Relaxed crystal structures

Sn (F-43m), no spin, relaxed in r2SCAN+rVV10:
{"group": "F-43m", "cell": {"a": 19.402}, "sites": [["Sn", "48h", 0.1617, 0.1617, 0.0041], ["Sn", "24f", 0.3319, 0, 0], ["Sn", "16e", 0.3332, 0.3332, 0.3332], ["Sn", "16e", 0.6664, 0.6664, 0.6664], ["Sn", "4d", 0.75, 0.75, 0.75], ["Sn", "48h", 0.9164, 0.9164, 0.7525], ["Sn", "24g", 0.0821, 0.25, 0.25], ["Sn", "16e", 0.0644, 0.0644, 0.0644], ["Sn", "16e", 0.4169, 0.4169, 0.4169]]}

Sn (Fd-3m), no spin, relaxed in r2SCAN+rVV10:
{"group": "Fd-3m", "origin": 1, "cell": {"a": 6.532}, "sites": [["Sn", "8a", 0, 0, 0]]}
